Relaxed point defects in Ga2SbP (I-42d)

Each is one defect in a periodic cell, named by the atoms that it adds and removes. Nearby atoms may have rearranged, and its site needn't be the most stable one. Unless it was free, the lattice is the bulk crystal's, which may come from another functional.

As in place of one Ga atom (AsGa47P24Sb24), relaxed in r2SCAN:
96
Lattice="-8.693 -8.693 -5.7469 8.693 -8.693 -5.7469 5.7954 -5.7954 11.4938" pbc="T T T"
As 1.771 -15.921 -10.049
Sb -0.082 -14.483 -8.621
Ga -4.341 -12.835 -7.192
Ga 1.45 -12.846 -7.207
Ga 1.435 -18.729 -7.093
Sb 2.892 -14.512 -5.758
P -0.003 -11.609 -5.766
P 5.796 -11.613 -5.743
Sb -2.939 -8.688 -5.737
Sb 2.889 -8.702 -5.747
Sb 8.654 -8.692 -5.733
Ga 4.56 -18.841 -4.322
Ga 1.235 -15.956 -4.312
Ga -1.211 -13.06 -4.31
Ga 4.556 -13.058 -4.312
Ga -4.551 -10.192 -4.276
Ga 1.221 -10.154 -4.319
Ga 7.014 -10.169 -4.284
Ga 4.554 -7.252 -4.317
Ga -1.255 -7.248 -4.309
Sb 2.896 -17.402 -2.875
P 0.012 -14.51 -2.875
P 5.79 -14.505 -2.877
Sb -2.867 -11.62 -2.869
Sb 2.887 -11.604 -2.882
Sb 8.69 -11.62 -2.868
P -0.004 -8.699 -2.882
P 5.782 -8.705 -2.876
Sb -2.942 -5.813 -2.879
Sb 2.895 -5.805 -2.875
P -5.75 -8.899 -2.709
Ga -1.463 -4.128 -1.47
Ga 4.346 -21.489 -1.442
Ga -1.446 -15.73 -1.443
Ga 4.337 -15.725 -1.442
Ga 1.446 -13.267 -1.44
Ga 7.24 -13.279 -1.44
Ga -1.442 -9.933 -1.441
Ga 4.339 -9.943 -1.447
Ga -4.351 -7.519 -1.417
Ga 1.446 -7.473 -1.444
Ga 7.231 -7.502 -1.429
Sb 5.794 -17.379 -0.005
P -2.885 -14.485 -0.008
P 2.897 -14.49 -0.005
P 8.689 -14.501 0.013
Sb 0.011 -11.589 -0.001
Sb 5.799 -11.601 -0.013
P -2.879 -8.703 0.009
P 2.901 -8.7 -0.009
P 8.689 -8.718 0.011
Sb -0.008 -5.782 -0.039
Sb 5.806 -5.804 0.002
P 2.91 -2.911 0.005
Sb 11.593 -11.666 0.064
Ga 4.095 -18.815 1.406
Ga 1.656 -15.928 1.432
Ga 7.452 -15.941 1.449
Ga -1.664 -13.034 1.428
Ga 4.14 -13.042 1.422
Ga 7.451 -10.16 1.442
Ga 1.674 -10.14 1.434
Ga 4.13 -7.253 1.434
Ga -1.659 -7.216 1.405
Ga 1.661 -4.361 1.425
Ga 9.916 -13.084 1.485
Sb 0.018 -8.631 2.821
P 2.888 -17.377 2.869
P 8.699 -17.395 2.87
Sb -0.003 -14.476 2.875
Sb 5.782 -14.491 2.884
Sb 11.604 -14.515 2.901
P -2.897 -11.579 2.861
P 2.922 -11.59 2.857
P 8.682 -11.605 2.882
Sb 5.794 -8.703 2.873
P 2.899 -5.801 2.868
Ga -1.456 -10.267 4.214
Ga 10.143 -16.173 4.323
Ga 4.326 -16.148 4.32
Ga 1.452 -12.787 4.281
Ga 7.23 -12.824 4.321
Ga 4.35 -10.362 4.312
Ga 10.128 -10.363 4.304
Ga 1.457 -7.024 4.319
Ga 4.349 -4.575 4.305
P 0.038 -11.42 5.58
P 11.574 -11.594 5.739
Sb 2.925 -8.678 5.749
P 5.784 -11.593 5.76
Sb 8.69 -8.697 5.751
Ga 1.239 -10.114 7.147
Ga 7.022 -10.14 7.192
Ga 4.583 -7.229 7.181
P 5.802 -8.671 8.627
Ga 7.266 -7.448 10.078

As in place of one Ga atom (AsGa47P24Sb24, charge +1, atomic moments summing to 0.5 μB), relaxed in r2SCAN:
96
Lattice="-8.693 -8.693 -5.7469 8.693 -8.693 -5.7469 5.7954 -5.7954 11.4938" pbc="T T T"
As 1.702 -15.932 -10.054
Sb -0.066 -14.476 -8.586
Ga -4.34 -12.836 -7.193
Ga 1.482 -12.826 -7.177
Ga 1.421 -18.678 -7.134
P 0.004 -11.604 -5.758
Sb -2.882 -14.488 -5.747
Sb 2.902 -14.499 -5.734
P 5.804 -11.597 -5.748
Sb -2.9 -8.688 -5.744
Sb 2.898 -8.698 -5.744
Ga 4.56 -18.824 -4.321
Ga 1.229 -15.944 -4.301
Ga -1.218 -13.046 -4.309
Ga 4.571 -13.04 -4.301
Ga -4.54 -10.172 -4.321
Ga 1.234 -10.151 -4.315
Ga 7.01 -10.171 -4.269
Ga -1.228 -7.245 -4.308
Ga 4.556 -7.248 -4.311
Sb 2.897 -17.392 -2.872
P 0.004 -14.495 -2.87
P 5.799 -14.496 -2.87
Sb -2.884 -11.603 -2.865
Sb 2.892 -11.604 -2.875
Sb 8.696 -11.616 -2.87
P 0.006 -8.698 -2.879
P 5.78 -8.704 -2.871
Sb -2.903 -5.803 -2.874
Sb 2.897 -5.804 -2.871
P -5.758 -8.805 -2.786
Ga 4.329 -21.47 -1.456
Ga -1.445 -15.726 -1.44
Ga 4.339 -15.716 -1.443
Ga 1.448 -13.265 -1.435
Ga 7.242 -13.271 -1.43
Ga -1.436 -9.927 -1.442
Ga 4.339 -9.947 -1.437
Ga -4.334 -7.461 -1.418
Ga 1.451 -7.472 -1.438
Ga 7.224 -7.517 -1.416
Ga -1.444 -4.131 -1.444
Sb 5.802 -17.369 -0.002
P -2.892 -14.492 -0.006
P 2.899 -14.489 -0.001
P 8.701 -14.494 0.005
Sb 0.008 -11.59 0.001
Sb 5.798 -11.599 0.001
P -2.885 -8.697 -0.003
P 2.902 -8.701 -0.004
P 8.691 -8.71 0.018
Sb 0 -5.798 -0.011
P 2.907 -2.911 0
Ga 4.107 -18.808 1.394
Ga 1.672 -15.94 1.43
Ga 7.462 -15.927 1.446
Ga -1.665 -13.037 1.422
Ga 4.132 -13.043 1.433
Ga 1.673 -10.143 1.436
Ga 4.136 -7.257 1.431
Ga -1.665 -7.235 1.428
Ga 1.669 -4.361 1.43
Ga 9.919 -13.05 1.455
Ga 7.454 -10.158 1.45
P 2.904 -17.387 2.877
P 8.699 -17.38 2.876
Sb 0.003 -14.484 2.862
Sb 5.793 -14.484 2.882
Sb 11.603 -14.5 2.883
P -2.899 -11.583 2.856
P 2.91 -11.588 2.871
P 8.693 -11.598 2.883
Sb 0.015 -8.67 2.855
Sb 5.796 -8.699 2.876
P 2.908 -5.802 2.866
Ga 4.351 -16.154 4.31
Ga 10.148 -16.155 4.32
Ga 1.462 -12.828 4.285
Ga 7.244 -12.822 4.32
Ga 4.352 -10.362 4.313
Ga 10.131 -10.353 4.308
Ga -1.475 -10.307 4.257
Ga 1.46 -7.024 4.312
Ga 4.35 -4.575 4.306
Sb 14.438 -14.501 5.721
P 11.576 -11.59 5.745
P 0.031 -11.492 5.66
Sb 2.911 -8.689 5.748
P 5.795 -11.589 5.754
Sb 8.692 -8.692 5.754
Sb 2.909 -2.928 5.773
Ga 1.249 -10.119 7.193
Ga 7.03 -10.141 7.19
Ga 4.577 -7.24 7.185
P 5.802 -8.682 8.63
Ga 7.282 -7.464 10.052

As in place of one Ga atom (AsGa23P12Sb12, charge +2), relaxed in HSE06:
48
Lattice="2.8977 -8.693 -5.7469 2.8977 8.693 -5.7469 8.693 -2.8977 5.7469" pbc="T T T"
Sb 5.811 -2.93 -8.614
Sb 5.751 2.907 -8.57
Ga 4.292 -4.553 -7.186
Ga 7.199 -1.25 -7.175
Ga 4.315 1.169 -7.156
Sb 8.689 -2.893 -5.764
P 11.557 0.001 -5.774
Sb 2.926 2.914 -5.761
P 5.785 -5.801 -5.741
P 5.792 -0.009 -5.738
Sb 8.682 2.9 -5.698
As 4.51 -7.236 -4.313
Ga 7.04 -4.331 -4.279
Ga 4.557 -1.456 -4.304
Ga 10.335 -1.446 -4.31
Ga 7.019 1.436 -4.281
Ga 4.577 4.338 -4.31
Ga 12.808 -4.388 -4.246
P 5.773 -8.684 -2.903
Sb 8.702 -5.791 -2.891
P 5.803 -2.885 -2.875
P 11.574 -2.904 -2.881
Sb 2.897 0.003 -2.897
Sb 8.7 0.002 -2.874
P 5.79 2.9 -2.859
Sb 8.695 5.794 -2.856
Ga 10.123 -9.868 -1.469
Ga 1.503 -1.668 -1.458
Ga 7.228 -7.383 -1.43
Ga 4.418 -4.124 -1.413
Ga 10.129 -4.14 -1.437
Ga 7.259 -1.651 -1.44
Ga 4.357 1.612 -1.449
Ga 10.155 1.655 -1.449
Ga 7.241 4.133 -1.429
Sb 11.587 -5.784 0.005
P 2.912 -2.912 -0.011
P 8.696 -2.895 -0.015
Sb 5.824 0.014 -0.002
P 8.716 2.906 -0.023
Sb 11.548 5.781 -0.034
Ga 9.898 -7.22 1.387
Ga 7.467 -4.324 1.438
Ga 9.942 -1.454 1.408
Ga 4.173 -1.446 1.393
Ga 7.472 1.471 1.424
P 8.703 0 2.839
P 8.702 -5.783 2.877

As in place of one Ga atom (AsGa23P12Sb12, charge +1, atomic moments summing to 0.5 μB), relaxed in HSE06:
48
Lattice="2.8977 -8.693 -5.7469 2.8977 8.693 -5.7469 8.693 -2.8977 5.7469" pbc="T T T"
Sb 5.802 -2.904 -8.648
P 8.715 -0.115 -8.565
Sb 5.725 2.897 -8.603
Ga 4.288 -4.517 -7.245
Ga 4.311 1.179 -7.165
Ga 7.211 -1.297 -7.145
P 5.791 -5.722 -5.845
Sb 14.45 -2.888 -5.766
P 11.575 -0.012 -5.753
Sb 8.696 -2.92 -5.736
P 5.786 -0.02 -5.746
Sb 8.688 2.884 -5.735
As 4.574 -7.235 -4.307
Ga 12.808 -4.362 -4.284
Ga 7.02 -4.349 -4.306
Ga 4.534 -1.457 -4.315
Ga 10.338 -1.452 -4.306
Ga 7.028 1.433 -4.308
Ga 4.56 4.333 -4.323
Sb 8.664 -5.818 -2.891
P 5.779 -2.902 -2.891
P 11.564 -2.913 -2.88
Sb 2.883 0.006 -2.9
Sb 8.689 -0.006 -2.879
P 5.798 2.895 -2.889
Sb 8.703 5.78 -2.867
Ga 10.126 -9.887 -1.466
Ga 10.101 -4.15 -1.453
Ga 4.341 1.651 -1.474
Ga 7.23 -7.46 -1.426
Ga 4.373 -4.155 -1.443
Ga 1.478 -1.655 -1.441
Ga 7.219 -1.653 -1.447
Ga 10.147 1.647 -1.45
Ga 7.238 4.129 -1.44
Sb 11.568 -5.787 -0.013
P 2.902 -2.921 -0.019
P 8.668 -2.902 -0.028
Sb 5.775 0.01 -0.01
Sb 11.593 -0.006 -0.007
P 8.704 2.898 -0.025
Ga 9.903 -7.229 1.402
Ga 7.459 -4.346 1.433
Ga 4.156 -1.484 1.418
Ga 9.911 -1.459 1.408
Ga 7.439 1.465 1.405
P 8.674 0.006 2.826
P 8.698 -5.789 2.876

As in place of one Ga atom (AsGa23P12Sb12), relaxed in HSE06:
48
Lattice="2.8977 -8.693 -5.7469 2.8977 8.693 -5.7469 8.693 -2.8977 5.7469" pbc="T T T"
Sb 5.799 -2.865 -8.679
Sb 5.706 2.893 -8.621
P 8.738 -0.222 -8.493
Ga 4.299 -4.473 -7.298
Ga 4.315 1.192 -7.167
Ga 7.235 -1.35 -7.104
P 5.797 -5.65 -5.935
P 5.789 -0.029 -5.75
Sb 2.893 -8.635 -5.735
Sb 8.709 -2.953 -5.684
P 11.6 -0.013 -5.728
As 4.655 -7.204 -4.285
Ga 7.002 -4.373 -4.323
Ga 12.821 -4.318 -4.314
Ga 4.521 -1.452 -4.319
Ga 10.348 -1.448 -4.298
Ga 7.041 1.436 -4.328
Ga 4.553 4.339 -4.325
Sb 8.634 -5.849 -2.882
P 5.764 -2.912 -2.9
P 11.559 -2.913 -2.872
Sb 2.876 0.015 -2.892
Sb 8.686 -0.006 -2.875
P 5.815 2.899 -2.909
Ga 10.145 -9.891 -1.453
Ga 4.342 -4.175 -1.46
Ga 10.084 -4.158 -1.462
Ga 4.334 1.697 -1.491
Ga 7.23 -7.54 -1.424
Ga 1.464 -1.635 -1.415
Ga 7.19 -1.649 -1.447
Ga 10.146 1.65 -1.443
Ga 7.244 4.142 -1.446
Sb 5.805 -5.825 -0.019
Sb 11.558 -5.786 -0.022
P 2.905 -2.921 -0.017
P 8.656 -2.899 -0.034
Sb 5.733 0.013 -0.01
Sb 11.584 -0.015 0
P 8.702 2.907 -0.023
Ga 9.909 -7.226 1.429
Ga 7.458 -4.36 1.428
Ga 9.897 -1.456 1.415
Ga 7.419 1.467 1.392
Ga 4.146 -1.512 1.459
P 8.659 0.02 2.819
P 8.697 -5.78 2.884
Sb 5.836 -2.917 2.878

As in place of one Ga atom (AsGa23P12Sb12, charge -1, atomic moments summing to 0.5 μB), relaxed in HSE06:
48
Lattice="2.8977 -8.693 -5.7469 2.8977 8.693 -5.7469 8.693 -2.8977 5.7469" pbc="T T T"
Sb 5.762 -2.857 -8.715
Sb 5.686 2.911 -8.601
P 8.738 -0.195 -8.492
Ga 4.297 -4.502 -7.334
Ga 4.297 1.185 -7.191
Ga 7.222 -1.352 -7.136
P 5.84 -5.626 -5.988
P 5.772 -0.038 -5.766
P 5.762 5.787 -5.767
Sb 8.701 -2.951 -5.699
P 11.62 -0.031 -5.73
Sb 2.985 -8.569 -5.635
Ga 12.829 -4.289 -4.42
Ga 7.042 1.435 -4.363
Ga 6.992 -4.394 -4.327
Ga 4.503 -1.469 -4.337
Ga 10.348 -1.456 -4.314
Ga 4.53 4.335 -4.337
As 4.935 -6.928 -4.041
Sb 8.641 -5.867 -2.898
P 5.743 -2.928 -2.91
P 11.555 -2.939 -2.902
Sb 2.851 -0.022 -2.896
Sb 8.665 -0.022 -2.893
P 5.809 2.886 -2.939
Ga 4.293 -4.159 -1.457
Ga 10.083 -4.173 -1.477
Ga 7.177 -1.669 -1.461
Ga 10.124 1.644 -1.466
Ga 4.322 1.682 -1.532
Ga 7.231 4.133 -1.467
Ga 10.17 -9.974 -1.417
Ga 7.255 -7.561 -1.424
Ga 1.376 -1.616 -1.382
Sb 5.795 -5.828 -0.07
Sb 11.552 -5.816 -0.045
P 8.646 -2.915 -0.045
Sb 5.71 -0.004 -0.036
Sb 11.562 -0.027 -0.019
P 8.673 2.883 -0.041
Ga 9.896 -7.237 1.434
Ga 7.423 -4.372 1.414
Ga 4.106 -1.503 1.448
Ga 9.889 -1.47 1.411
Ga 7.404 1.432 1.375
P 8.629 -0.015 2.813
P 8.674 -5.784 2.864
Sb 5.811 -2.909 2.857

As in place of one Ga atom (AsGa23P12Sb12, charge -2), relaxed in HSE06:
48
Lattice="2.8977 -8.693 -5.7469 2.8977 8.693 -5.7469 8.693 -2.8977 5.7469" pbc="T T T"
Sb 5.78 -2.835 -8.632
P 8.876 -0.396 -8.203
Ga 4.331 -4.499 -7.235
Ga 4.369 1.334 -7.232
Ga 7.162 -1.326 -6.978
P 5.796 -5.733 -5.896
Sb 2.911 -8.624 -5.726
P 5.717 0.038 -5.706
P 11.663 -0.001 -5.67
Sb 8.668 -2.975 -5.629
As 5.157 -7.795 -4.45
Ga 6.955 -4.428 -4.296
Ga 12.83 -4.27 -4.309
Ga 4.491 -1.432 -4.289
Ga 10.357 -1.446 -4.305
Ga 7.051 1.482 -4.34
Ga 4.552 4.404 -4.318
Sb 3.007 -5.925 -3.058
P 5.756 -2.911 -2.882
Sb 8.691 0.015 -2.884
P 11.551 2.92 -2.883
P 5.842 2.961 -2.927
Sb 8.626 -5.858 -2.839
P 11.568 -2.884 -2.841
Sb 2.874 0.029 -2.833
Ga 10.122 -9.917 -1.453
Ga 4.254 -4.209 -1.517
Ga 7.247 -1.677 -1.463
Ga 4.381 1.76 -1.504
Ga 7.272 4.248 -1.48
Ga 10.113 -4.164 -1.431
Ga 1.374 -1.643 -1.424
Ga 10.12 1.693 -1.423
Ga 7.253 -7.523 -1.305
P 2.869 -2.901 -0.07
Sb 5.822 0.046 -0.087
Sb 11.548 -5.816 0.026
Sb 5.802 -5.75 -0.02
P 8.683 -2.901 -0.005
Sb 11.583 0.031 0.001
P 8.676 2.963 -0.009
Ga 3.894 -1.178 1.197
Ga 9.926 -1.43 1.432
Ga 7.431 1.487 1.415
Ga 7.42 -4.301 1.495
Ga 9.96 -7.282 1.592
Sb 5.742 -2.769 2.75
P 8.669 0.031 2.845

As in place of one Ga atom (AsGa23P12Sb12, charge -3, atomic moments summing to 0.5 μB), relaxed in HSE06:
48
Lattice="2.8977 -8.693 -5.7469 2.8977 8.693 -5.7469 8.693 -2.8977 5.7469" pbc="T T T"
Sb 5.777 -2.778 -8.67
P 9.021 -0.549 -8.011
Ga 4.375 -4.493 -7.28
Ga 4.374 1.34 -7.267
Ga 7.148 -1.324 -6.929
P 5.692 -5.799 -5.864
P 5.686 0.051 -5.696
Sb 2.957 -8.473 -5.647
Sb 8.646 -3.009 -5.593
Ga 12.844 -4.211 -4.401
Ga 6.903 -4.49 -4.318
Ga 10.379 -1.451 -4.332
Ga 4.466 -1.434 -4.289
Ga 7.025 1.496 -4.339
Ga 4.544 4.43 -4.335
As 5.43 -7.99 -4.146
Sb 3.083 -5.985 -3.1
P 5.752 -2.92 -2.904
P 11.566 -2.897 -2.859
Sb 8.707 0.022 -2.932
P 5.804 2.969 -2.928
Sb 8.588 -5.897 -2.845
Sb 2.849 0.03 -2.836
Ga 10.13 -9.933 -1.473
Ga 4.236 -4.216 -1.544
Ga 10.099 -4.189 -1.462
Ga 7.271 -1.677 -1.519
Ga 4.329 1.78 -1.484
Ga 7.239 4.258 -1.486
Ga 1.31 -1.57 -1.367
Ga 10.115 1.71 -1.45
Ga 7.267 -7.533 -1.211
Sb 5.852 0.043 -0.16
P 2.851 -2.902 -0.119
Sb 11.558 -5.824 -0.007
Sb 5.779 -5.728 -0.014
P 8.683 -2.903 -0.033
Sb 11.582 0.045 -0.026
P 8.665 2.976 -0.033
P 8.82 -8.691 0.105
Ga 3.985 -1.257 1.168
Ga 9.92 -1.424 1.407
Ga 7.416 1.482 1.384
Ga 7.415 -4.29 1.485
Ga 10.019 -7.287 1.618
Sb 5.713 -2.751 2.737
P 8.665 0.046 2.811
P 8.672 -5.752 2.861

As in place of one Ga atom (AsGa23P12Sb12, charge -4), loosely relaxed in HSE06:
48
Lattice="2.8977 -8.693 -5.7469 2.8977 8.693 -5.7469 8.693 -2.8977 5.7469" pbc="T T T"
Sb 5.708 -2.821 -8.726
P 8.556 -0.068 -8.486
Ga 4.143 -4.535 -7.473
Ga 4.387 1.283 -7.24
Ga 7.261 -1.408 -7.081
P 6.064 -5.235 -6.46
P 5.768 -0.061 -5.756
P 5.737 5.781 -5.772
Sb 2.925 -3.003 -5.675
P 11.577 -0.094 -5.652
Sb 3.042 -8.458 -5.555
Sb 8.548 -3.141 -5.561
As 5.805 -6.537 -4.561
Ga 12.848 -4.229 -4.473
Ga 7.088 1.408 -4.411
Ga 10.28 -1.578 -4.295
Ga 4.589 -1.538 -4.296
Ga 4.494 4.362 -4.332
Ga 7.008 -4.596 -3.859
Sb 3.027 -5.988 -3.104
Sb 2.809 -0.108 -2.95
P 5.839 2.864 -3.038
Sb 8.653 -0.05 -2.87
P 11.542 2.911 -2.866
Sb 8.61 5.792 -2.874
P 11.596 -2.939 -2.844
P 5.78 -2.882 -2.741
Sb 8.844 -5.903 -2.593
Ga 4.241 1.705 -1.718
Ga 4.199 -4.21 -1.515
Ga 10.111 1.625 -1.451
Ga 10.127 -10.015 -1.376
Ga 7.236 -7.659 -1.4
Ga 7.146 4.106 -1.445
Ga 10.252 -4.157 -1.286
Ga 1.304 -1.592 -1.326
Ga 7.13 -1.565 -1.292
Sb 5.812 -5.82 -0.105
P 8.642 -2.921 -0.014
Sb 11.556 -0.049 0.005
Sb 5.539 0.132 0.014
P 8.655 2.894 -0.048
Ga 7.382 -4.368 1.441
Ga 9.851 -1.471 1.432
Ga 7.324 1.488 1.367
Ga 3.979 -1.414 1.522
Ga 9.915 -7.343 1.588
P 8.471 -0.052 2.733

Cl in place of one Sb atom (ClGa24P12Sb11, charge +2), relaxed in r2SCAN:
48
Lattice="2.8977 -8.693 -5.7469 2.8977 8.693 -5.7469 8.693 -2.8977 5.7469" pbc="T T T"
Sb 5.848 -2.881 -8.621
P 8.675 -0.015 -8.645
Sb 5.753 2.903 -8.615
Ga 4.344 -4.529 -7.18
Ga 7.244 -1.21 -7.156
Ga 4.352 1.223 -7.154
P 5.795 -5.784 -5.777
Sb 2.906 -2.879 -5.751
Cl 2.915 -8.562 -5.683
Sb 8.69 -2.894 -5.747
P 5.796 0.007 -5.727
P 11.573 0.015 -5.723
Sb 2.907 2.898 -5.74
Sb 8.702 2.896 -5.736
P 5.837 5.779 -5.699
Ga 4.604 -7.142 -4.254
Ga 7.022 -4.339 -4.3
Ga 4.565 -1.452 -4.299
Ga 10.337 -1.445 -4.305
Ga 7.036 1.45 -4.293
Ga 4.574 4.32 -4.302
Ga 12.73 -4.463 -4.192
Sb 8.699 -5.78 -2.882
P 5.8 -2.888 -2.873
P 11.605 -2.87 -2.883
Sb 8.7 0.005 -2.866
Sb 2.914 0.052 -2.863
P 5.81 2.9 -2.865
P 11.585 2.913 -2.851
Sb 8.728 5.758 -2.851
Ga 1.651 -1.804 -1.563
Ga 10.041 -9.815 -1.51
Ga 7.236 -7.436 -1.464
Ga 4.377 -4.141 -1.452
Ga 10.149 -4.13 -1.442
Ga 7.255 -1.666 -1.438
Ga 10.156 1.649 -1.425
Ga 4.382 1.678 -1.414
Ga 7.23 4.137 -1.421
P 8.712 -2.888 -0.013
Sb 5.826 0.007 -0.006
P 8.707 2.901 -0.022
Ga 9.936 -7.211 1.427
Ga 7.492 -4.333 1.418
Ga 9.925 -1.448 1.429
Ga 4.187 -1.426 1.454
Ga 7.459 1.457 1.457
P 8.724 -0.002 2.887

Cl in place of one Sb atom (ClGa24P12Sb11), relaxed in r2SCAN:
48
Lattice="2.8977 -8.693 -5.7469 2.8977 8.693 -5.7469 8.693 -2.8977 5.7469" pbc="T T T"
Sb 5.82 -2.852 -8.659
Ga 4.364 -4.539 -7.191
Ga 7.276 -1.213 -7.185
Ga 4.416 1.258 -7.224
P 5.831 -5.817 -5.826
P 5.833 0.015 -5.753
Sb 2.936 2.908 -5.772
Sb 2.914 -2.893 -5.734
Sb 8.687 -2.897 -5.733
Cl 13.579 -2.803 -5.628
P 11.555 0.109 -5.646
Ga 4.725 -7.762 -4.831
Ga 7.027 -4.395 -4.312
Ga 4.613 -1.462 -4.335
Ga 10.331 -1.426 -4.283
Ga 7.076 1.468 -4.321
Ga 4.59 4.366 -4.341
Ga 12.602 -4.458 -4.185
Sb 3.035 -5.996 -3.091
P 5.845 -8.761 -2.903
Sb 8.707 -5.808 -2.864
P 5.824 -2.91 -2.893
Sb 2.993 0.064 -2.926
P 5.866 2.953 -2.913
Sb 8.74 5.749 -2.851
P 11.536 -2.877 -2.812
Sb 8.717 0.052 -2.834
Ga 9.899 -9.752 -1.498
Ga 4.346 -4.221 -1.548
Ga 4.421 1.738 -1.518
Ga 7.214 -7.447 -1.441
Ga 10.119 -4.132 -1.388
Ga 7.25 -1.657 -1.429
Ga 10.236 1.743 -1.435
Ga 7.247 4.149 -1.403
Ga 1.755 -1.131 -0.941
Sb 5.834 -5.76 0.01
P 2.978 -2.932 -0.014
P 8.687 -2.89 0.022
Sb 5.774 -0.002 -0.024
P 8.66 2.84 -0.002
Ga 9.953 -1.448 1.425
Ga 7.563 -4.379 1.511
Ga 4.214 -1.537 1.461
Ga 7.435 1.391 1.453
Ga 9.996 -7.173 1.603
P 8.707 -0.034 2.915
P 8.865 -5.593 3.094

Cl in place of one Sb atom (ClGa24P12Sb11, charge -2), relaxed in r2SCAN:
48
Lattice="2.8977 -8.693 -5.7469 2.8977 8.693 -5.7469 8.693 -2.8977 5.7469" pbc="T T T"
Sb 5.858 -2.816 -8.708
Ga 4.408 -4.473 -7.175
Ga 7.314 -1.184 -7.196
Ga 4.426 1.295 -7.24
P 5.85 -5.739 -5.796
P 5.814 0.011 -5.759
Sb 2.909 -2.886 -5.684
Sb 8.717 -2.872 -5.745
Sb 2.935 2.898 -5.743
Cl 13.315 -2.522 -5.426
Ga 4.619 -7.741 -4.809
Ga 4.653 4.368 -4.369
Ga 7.037 -4.328 -4.33
Ga 4.547 -1.385 -4.256
Ga 10.356 -1.407 -4.311
Ga 7.069 1.463 -4.339
Ga 12.62 -4.443 -4.207
Sb 3.078 -5.965 -3.091
P 5.895 -8.721 -2.882
Sb 8.704 -5.783 -2.869
P 5.795 -2.895 -2.876
P 5.853 2.921 -2.899
P 11.522 -2.868 -2.798
Sb 8.694 0.018 -2.848
Sb 2.859 -0.058 -2.711
Ga 9.89 -9.756 -1.569
Ga 4.296 -4.19 -1.511
Ga 4.357 1.729 -1.499
Ga 10.242 1.69 -1.488
Ga 7.225 -7.446 -1.446
Ga 10.124 -4.128 -1.366
Ga 7.232 -1.667 -1.409
Ga 7.261 4.151 -1.428
Ga 1.188 -1.296 -0.8
P 8.647 -8.584 0.023
Sb 5.815 -5.764 -0.036
P 2.965 -2.897 -0.034
P 8.689 -2.891 0.047
Sb 5.761 0.009 0.001
P 8.693 2.84 -0.036
Ga 7.455 1.416 1.448
Ga 7.569 -4.47 1.463
Ga 4.186 -1.544 1.47
Ga 10.001 -1.488 1.498
Ga 9.966 -7.277 1.555
Sb 5.885 -2.981 2.847
P 8.733 0.002 2.919
P 8.858 -5.742 2.958

Cl in place of one Sb atom (ClGa24P12Sb11, charge -4), loosely relaxed in r2SCAN:
48
Lattice="2.8977 -8.693 -5.7469 2.8977 8.693 -5.7469 8.693 -2.8977 5.7469" pbc="T T T"
Sb 5.849 -2.923 -8.619
P 8.727 -0.071 -8.505
Ga 4.348 -4.549 -7.174
Ga 4.357 1.234 -7.205
Ga 7.291 -1.328 -7.101
P 5.663 -5.93 -5.718
P 5.796 -0.033 -5.711
Sb 2.925 2.873 -5.709
Sb 8.738 2.868 -5.718
P 5.85 5.636 -5.717
Sb 8.695 -2.982 -5.64
P 11.615 0.014 -5.634
Ga 13.628 -3.943 -4.671
Ga 4.311 -7.95 -4.574
Ga 6.916 -4.462 -4.3
Ga 7.07 1.39 -4.282
Ga 10.431 -1.554 -4.222
Ga 4.49 -1.414 -4.238
Ga 4.63 4.274 -4.216
Sb 2.984 -5.942 -3.003
P 11.721 -3.006 -2.901
P 5.754 -2.931 -2.856
Sb 8.625 5.825 -2.894
Sb 8.669 -5.797 -2.835
Sb 8.73 -0.062 -2.832
P 5.85 2.824 -2.813
P 11.64 2.943 -2.753
Sb 2.77 -0.1 -2.716
Ga 9.827 -9.526 -1.769
Ga 4.332 -4.263 -1.455
Ga 7.273 -7.539 -1.359
Ga 10.15 -4.048 -1.446
Ga 7.188 -1.681 -1.39
Ga 4.264 1.652 -1.446
Ga 10.146 1.673 -1.412
Ga 7.278 4.127 -1.391
Ga 1.145 -1.627 -0.736
Sb 11.563 -5.776 0.012
Sb 5.735 0.026 0.018
P 8.847 3.06 -0.015
P 8.651 -2.9 0.057
Ga 7.475 1.676 1.264
Ga 4.048 -1.493 1.434
Ga 7.48 -4.372 1.536
Ga 9.912 -1.446 1.502
Ga 9.961 -7.206 1.57
P 8.632 0.234 2.701
Cl 8.659 -2.137 4.561

Cl in place of one Sb atom (ClGa24P12Sb11, charge -3, atomic moments summing to 0.5 μB), loosely relaxed in r2SCAN:
48
Lattice="2.8977 -8.693 -5.7469 2.8977 8.693 -5.7469 8.693 -2.8977 5.7469" pbc="T T T"
Sb 5.873 -2.958 -8.564
P 8.754 -0.056 -8.478
Ga 4.371 1.241 -7.206
Ga 4.33 -4.58 -7.148
Ga 7.301 -1.305 -7.083
P 5.66 -5.93 -5.692
Sb 2.889 -2.876 -5.731
P 5.788 -0.023 -5.704
P 11.596 0.049 -5.657
Sb 2.924 2.868 -5.709
Sb 8.698 2.91 -5.722
P 5.791 5.719 -5.678
Sb 8.704 -2.98 -5.646
Ga 13.587 -4.219 -4.706
Ga 4.291 -7.889 -4.462
Ga 6.914 -4.445 -4.3
Ga 10.458 -1.551 -4.261
Ga 7.075 1.39 -4.282
Ga 4.48 -1.399 -4.216
Ga 4.629 4.266 -4.213
Sb 2.989 -5.899 -2.954
P 11.81 -2.997 -2.98
Sb 8.682 -5.777 -2.856
P 5.752 -2.912 -2.853
Sb 8.74 -0.087 -2.857
P 5.843 2.809 -2.812
P 11.616 2.912 -2.789
Sb 2.728 -0.098 -2.682
Ga 9.825 -9.531 -1.771
Ga 10.221 -4.069 -1.502
Ga 7.263 -7.472 -1.356
Ga 4.295 -4.176 -1.435
Ga 7.208 -1.684 -1.4
Ga 4.253 1.648 -1.427
Ga 10.136 1.635 -1.438
Ga 7.271 4.133 -1.418
Ga 1.038 -1.683 -0.816
P 8.7 -2.905 0.009
Sb 5.756 0.023 0.004
P 8.826 3.019 -0.049
Ga 7.469 1.654 1.279
Ga 9.979 -7.22 1.548
Ga 7.504 -4.37 1.487
Ga 4.077 -1.462 1.458
Ga 9.908 -1.45 1.499
P 8.634 0.216 2.706
Sb 5.759 -2.882 2.831
Cl 8.654 -2.068 4.71
